Relaxed surfaces of Fe3PdSb8 (P2/m)

Miller indices refer to the conventional cell with roughly a = 5.8 Å, b = 3.4 Å, c = 13.1 Å, beta = 90.2°. A slab's termination, or an adsorbate's site, needn't be the most stable one. Unless it was free, the lattice is the bulk crystal's, which may come from another functional.

A (110) slab (18 Fe, 6 Pd and 48 Sb atoms), relaxed in RPBE:
72
Lattice="13.2766 0 0 0.0274 13.5078 0 0 0 21.2882" pbc="T T F"
Sb 5.575 6.223 7.142
Sb 5.589 12.977 7.142
Sb 4.149 2.989 7.191
Sb 10.904 2.955 7.236
Sb 4.163 9.743 7.191
Sb 10.918 9.708 7.236
Sb 12.234 6.343 7.306
Sb 12.247 13.097 7.306
Pd 6.537 1.86 7.853
Pd 6.55 8.614 7.853
Fe 3.336 5.28 8.022
Fe 10.007 5.253 8.012
Fe 3.35 12.034 8.022
Fe 10.02 12.007 8.012
Fe 13.152 1.922 8.069
Sb 0.877 4.247 8.148
Sb 7.542 4.323 8.061
Fe 13.166 8.676 8.069
Sb 0.891 11.001 8.148
Sb 7.556 11.077 8.061
Sb 9.068 0.843 8.18
Sb 2.35 0.875 8.196
Sb 2.364 7.628 8.196
Sb 9.082 7.597 8.18
Sb 5.593 0.887 10.162
Sb 4.21 4.328 10.194
Sb 11 4.373 10.161
Sb 5.607 7.641 10.162
Sb 4.224 11.082 10.194
Sb 11.013 11.127 10.161
Sb 12.27 0.983 10.253
Sb 12.284 7.737 10.253
Pd 6.638 3.349 10.644
Fe 13.277 3.349 10.644
Fe 3.305 6.722 10.623
Pd 6.652 10.103 10.644
Fe 13.29 10.103 10.644
Fe 3.319 13.475 10.623
Fe 9.985 6.73 10.666
Fe 9.999 13.484 10.666
Sb 1.006 5.715 11.035
Sb 1.02 12.469 11.035
Sb 2.277 2.325 11.127
Sb 9.066 2.369 11.094
Sb 7.684 5.81 11.126
Sb 2.29 9.079 11.127
Sb 9.08 9.123 11.094
Sb 7.697 12.564 11.126
Sb 12.4 2.45 13.14
Sb 10.927 5.823 13.092
Sb 4.208 5.855 13.108
Sb 12.413 9.204 13.14
Sb 4.222 12.608 13.108
Sb 10.94 12.577 13.092
Sb 5.734 2.375 13.227
Fe 0.124 4.775 13.219
Sb 5.748 9.129 13.227
Fe 0.138 11.529 13.219
Fe 3.27 1.444 13.276
Fe 9.94 1.417 13.267
Fe 3.284 8.198 13.276
Fe 9.954 8.171 13.267
Pd 6.74 4.838 13.435
Pd 6.754 11.591 13.435
Sb 1.043 0.354 13.982
Sb 1.057 7.108 13.982
Sb 7.702 0.475 14.146
Sb 2.372 3.743 14.052
Sb 9.127 3.708 14.097
Sb 7.715 7.229 14.146
Sb 2.386 10.497 14.052
Sb 9.141 10.462 14.097

A (110) slab with H added as an adsorbate (18 Fe, 1 H, 6 Pd and 48 Sb atoms, net moment 1.2 μB), relaxed in RPBE with the first 40 atoms held:
73
Lattice="13.2766 0 0 0.0274 13.5078 0 0 0 21.2882" pbc="T T F"
Sb 4.149 2.989 5.941
Sb 5.575 6.223 5.892
Sb 4.163 9.743 5.941
Sb 5.589 12.977 5.892
Sb 10.904 2.955 5.986
Sb 10.918 9.708 5.986
Sb 12.234 6.343 6.056
Sb 12.247 13.097 6.056
Pd 6.537 1.86 6.603
Pd 6.55 8.614 6.603
Fe 13.152 1.922 6.819
Sb 7.542 4.323 6.811
Fe 3.336 5.28 6.772
Fe 10.007 5.253 6.762
Fe 13.166 8.676 6.819
Sb 7.556 11.077 6.811
Fe 3.35 12.034 6.772
Fe 10.02 12.007 6.762
Sb 9.068 0.843 6.93
Sb 2.35 0.875 6.946
Sb 0.877 4.247 6.898
Sb 2.364 7.628 6.946
Sb 9.082 7.597 6.93
Sb 0.891 11.001 6.898
Sb 5.593 0.887 8.912
Sb 4.21 4.328 8.944
Sb 11 4.373 8.911
Sb 5.607 7.641 8.912
Sb 4.224 11.082 8.944
Sb 11.013 11.127 8.911
Sb 12.27 0.983 9.003
Sb 12.284 7.737 9.003
Pd 6.638 3.349 9.394
Fe 13.277 3.349 9.394
Fe 3.305 6.722 9.373
Fe 9.985 6.73 9.416
Pd 6.652 10.103 9.394
Fe 13.29 10.103 9.394
Fe 3.319 13.475 9.373
Fe 9.999 13.484 9.416
Sb 1.004 5.716 9.789
Sb 1.01 12.457 9.784
Sb 2.282 2.326 9.894
Sb 9.068 2.367 9.852
Sb 7.683 5.81 9.87
Sb 2.291 9.073 9.857
Sb 9.081 9.122 9.854
Sb 7.702 12.564 9.87
Sb 10.931 5.817 11.846
Sb 4.246 12.609 11.849
Sb 10.968 12.567 11.834
Sb 12.396 2.451 11.889
Sb 4.208 5.849 11.859
Sb 12.42 9.195 11.855
Fe 3.271 1.44 12.042
Fe 9.949 1.408 12.024
Sb 5.731 2.373 11.967
Fe 0.127 4.771 11.973
Fe 3.286 8.194 12.015
Fe 9.958 8.17 12.028
Sb 5.749 9.127 11.983
Fe 0.103 11.487 12.001
Pd 6.743 4.833 12.181
Pd 6.766 11.588 12.184
Sb 1.051 0.316 12.639
Sb 1.059 7.109 12.738
Sb 2.388 10.507 12.733
Sb 2.37 3.743 12.821
Sb 9.132 3.704 12.846
Sb 9.155 10.471 12.845
Sb 7.707 0.476 12.885
Sb 7.719 7.224 12.889
H 12.875 11.172 13.42

A (110) slab with H added as an adsorbate (18 Fe, 1 H, 6 Pd and 48 Sb atoms, net moment 0.2 μB), relaxed in RPBE with the first 40 atoms held:
73
Lattice="13.2766 0 0 0.0274 13.5078 0 0 0 21.2882" pbc="T T F"
Sb 4.149 2.989 5.941
Sb 5.575 6.223 5.892
Sb 4.163 9.743 5.941
Sb 5.589 12.977 5.892
Sb 10.904 2.955 5.986
Sb 10.918 9.708 5.986
Sb 12.234 6.343 6.056
Sb 12.247 13.097 6.056
Pd 6.537 1.86 6.603
Pd 6.55 8.614 6.603
Fe 13.152 1.922 6.819
Sb 7.542 4.323 6.811
Fe 3.336 5.28 6.772
Fe 10.007 5.253 6.762
Fe 13.166 8.676 6.819
Sb 7.556 11.077 6.811
Fe 3.35 12.034 6.772
Fe 10.02 12.007 6.762
Sb 9.068 0.843 6.93
Sb 2.35 0.875 6.946
Sb 0.877 4.247 6.898
Sb 2.364 7.628 6.946
Sb 9.082 7.597 6.93
Sb 0.891 11.001 6.898
Sb 5.593 0.887 8.912
Sb 4.21 4.328 8.944
Sb 11 4.373 8.911
Sb 5.607 7.641 8.912
Sb 4.224 11.082 8.944
Sb 11.013 11.127 8.911
Sb 12.27 0.983 9.003
Sb 12.284 7.737 9.003
Pd 6.638 3.349 9.394
Fe 13.277 3.349 9.394
Fe 3.305 6.722 9.373
Fe 9.985 6.73 9.416
Pd 6.652 10.103 9.394
Fe 13.29 10.103 9.394
Fe 3.319 13.475 9.373
Fe 9.999 13.484 9.416
Sb 1.007 5.715 9.78
Sb 9.08 9.078 9.754
Sb 1.022 12.468 9.782
Sb 2.274 2.326 9.873
Sb 9.067 2.37 9.853
Sb 7.687 5.802 9.873
Sb 2.289 9.08 9.873
Sb 7.69 12.569 9.859
Sb 10.924 5.839 11.827
Sb 12.399 2.468 11.889
Sb 4.212 5.879 11.858
Sb 12.416 9.228 11.888
Sb 4.225 12.629 11.853
Sb 10.971 12.635 11.861
Fe 3.272 1.467 12.028
Fe 9.938 1.457 12.041
Sb 5.724 2.412 11.979
Fe 0.124 4.796 11.965
Fe 3.286 8.222 12.031
Fe 9.951 8.19 11.974
Sb 5.742 9.164 11.991
Fe 0.141 11.553 11.973
Pd 6.742 4.87 12.197
Pd 6.734 11.633 12.209
Sb 1.046 0.378 12.727
Sb 1.059 7.13 12.727
Sb 2.372 3.767 12.798
Sb 2.387 10.521 12.798
Sb 9.125 10.544 12.835
Sb 7.697 0.515 12.883
Sb 9.127 3.746 12.864
Sb 7.722 7.267 12.897
H 9.494 10.626 14.533

A (110) slab with OH added as an adsorbate (18 Fe, 1 H, 1 O, 6 Pd and 48 Sb atoms, net moment 0.2 μB), relaxed in RPBE with the first 40 atoms held:
74
Lattice="13.2766 0 0 0.0274 13.5078 0 0 0 21.2882" pbc="T T F"
Sb 4.149 2.989 5.941
Sb 5.575 6.223 5.892
Sb 4.163 9.743 5.941
Sb 5.589 12.977 5.892
Sb 10.904 2.955 5.986
Sb 10.918 9.708 5.986
Sb 12.234 6.343 6.056
Sb 12.247 13.097 6.056
Pd 6.537 1.86 6.603
Pd 6.55 8.614 6.603
Fe 13.152 1.922 6.819
Sb 7.542 4.323 6.811
Fe 3.336 5.28 6.772
Fe 10.007 5.253 6.762
Fe 13.166 8.676 6.819
Sb 7.556 11.077 6.811
Fe 3.35 12.034 6.772
Fe 10.02 12.007 6.762
Sb 9.068 0.843 6.93
Sb 2.35 0.875 6.946
Sb 0.877 4.247 6.898
Sb 2.364 7.628 6.946
Sb 9.082 7.597 6.93
Sb 0.891 11.001 6.898
Sb 5.593 0.887 8.912
Sb 4.21 4.328 8.944
Sb 11 4.373 8.911
Sb 5.607 7.641 8.912
Sb 4.224 11.082 8.944
Sb 11.013 11.127 8.911
Sb 12.27 0.983 9.003
Sb 12.284 7.737 9.003
Pd 6.638 3.349 9.394
Fe 13.277 3.349 9.394
Fe 3.305 6.722 9.373
Fe 9.985 6.73 9.416
Pd 6.652 10.103 9.394
Fe 13.29 10.103 9.394
Fe 3.319 13.475 9.373
Fe 9.999 13.484 9.416
Sb 9.068 2.33 9.763
Sb 1.007 5.716 9.783
Sb 1.021 12.47 9.782
Sb 2.277 2.326 9.874
Sb 7.678 5.816 9.859
Sb 2.288 9.08 9.874
Sb 9.08 9.123 9.853
Sb 7.701 12.556 9.869
Sb 10.939 12.579 11.823
Sb 12.392 2.461 11.898
Sb 4.208 5.869 11.853
Sb 10.959 5.876 11.853
Sb 12.416 9.215 11.889
Sb 4.226 12.622 11.857
Fe 9.935 1.416 11.966
Fe 3.272 1.459 12.029
Sb 5.728 2.4 11.994
Fe 0.123 4.787 11.969
Fe 3.284 8.215 12.026
Fe 9.952 8.201 12.036
Sb 5.743 9.152 11.981
Fe 0.14 11.543 11.965
Pd 6.724 4.87 12.202
Pd 6.758 11.614 12.19
Sb 1.045 0.368 12.726
Sb 1.059 7.123 12.726
Sb 9.097 3.748 12.808
Sb 2.372 3.757 12.795
Sb 2.386 10.513 12.801
Sb 7.711 0.499 12.9
Sb 7.714 7.256 12.896
Sb 9.14 10.488 12.863
O 9.402 3.872 14.813
H 9.9 3.091 15.112

A (110) slab with OH added as an adsorbate (18 Fe, 1 H, 1 O, 6 Pd and 48 Sb atoms, net moment 1.7 μB), relaxed in RPBE with the first 40 atoms held:
74
Lattice="13.2766 0 0 0.0274 13.5078 0 0 0 21.2882" pbc="T T F"
Sb 4.149 2.989 5.941
Sb 5.575 6.223 5.892
Sb 4.163 9.743 5.941
Sb 5.589 12.977 5.892
Sb 10.904 2.955 5.986
Sb 10.918 9.708 5.986
Sb 12.234 6.343 6.056
Sb 12.247 13.097 6.056
Pd 6.537 1.86 6.603
Pd 6.55 8.614 6.603
Fe 13.152 1.922 6.819
Sb 7.542 4.323 6.811
Fe 3.336 5.28 6.772
Fe 10.007 5.253 6.762
Fe 13.166 8.676 6.819
Sb 7.556 11.077 6.811
Fe 3.35 12.034 6.772
Fe 10.02 12.007 6.762
Sb 9.068 0.843 6.93
Sb 2.35 0.875 6.946
Sb 0.877 4.247 6.898
Sb 2.364 7.628 6.946
Sb 9.082 7.597 6.93
Sb 0.891 11.001 6.898
Sb 5.593 0.887 8.912
Sb 4.21 4.328 8.944
Sb 11 4.373 8.911
Sb 5.607 7.641 8.912
Sb 4.224 11.082 8.944
Sb 11.013 11.127 8.911
Sb 12.27 0.983 9.003
Sb 12.284 7.737 9.003
Pd 6.638 3.349 9.394
Fe 13.277 3.349 9.394
Fe 3.305 6.722 9.373
Fe 9.985 6.73 9.416
Pd 6.652 10.103 9.394
Fe 13.29 10.103 9.394
Fe 3.319 13.475 9.373
Fe 9.999 13.484 9.416
Sb 9.079 9.124 9.844
Sb 1.027 12.465 9.789
Sb 2.274 2.342 9.861
Sb 9.066 2.371 9.861
Sb 7.689 5.807 9.862
Sb 2.286 9.09 9.85
Sb 7.703 12.563 9.869
Sb 0.98 5.713 9.983
Sb 12.42 2.426 11.789
Sb 4.248 5.899 11.827
Sb 10.881 5.86 11.805
Sb 4.247 12.633 11.847
Sb 10.954 12.601 11.848
Sb 12.422 9.252 11.86
Fe 9.957 1.446 12.038
Fe 3.294 1.472 11.995
Sb 5.755 2.403 11.982
Fe 9.965 8.218 12.024
Fe 3.324 8.257 11.986
Sb 5.772 9.166 11.977
Fe 0.159 11.571 11.989
Pd 6.766 4.868 12.19
Pd 6.773 11.624 12.197
Fe 0.03 4.797 12.464
Sb 1.067 0.398 12.743
Sb 1.112 7.235 12.747
Sb 2.476 3.772 12.786
Sb 2.414 10.533 12.808
Sb 7.726 0.498 12.897
Sb 9.152 3.739 12.874
Sb 7.738 7.262 12.899
Sb 9.154 10.498 12.868
O 12.69 4.569 14.179
H 13.072 5.211 14.8
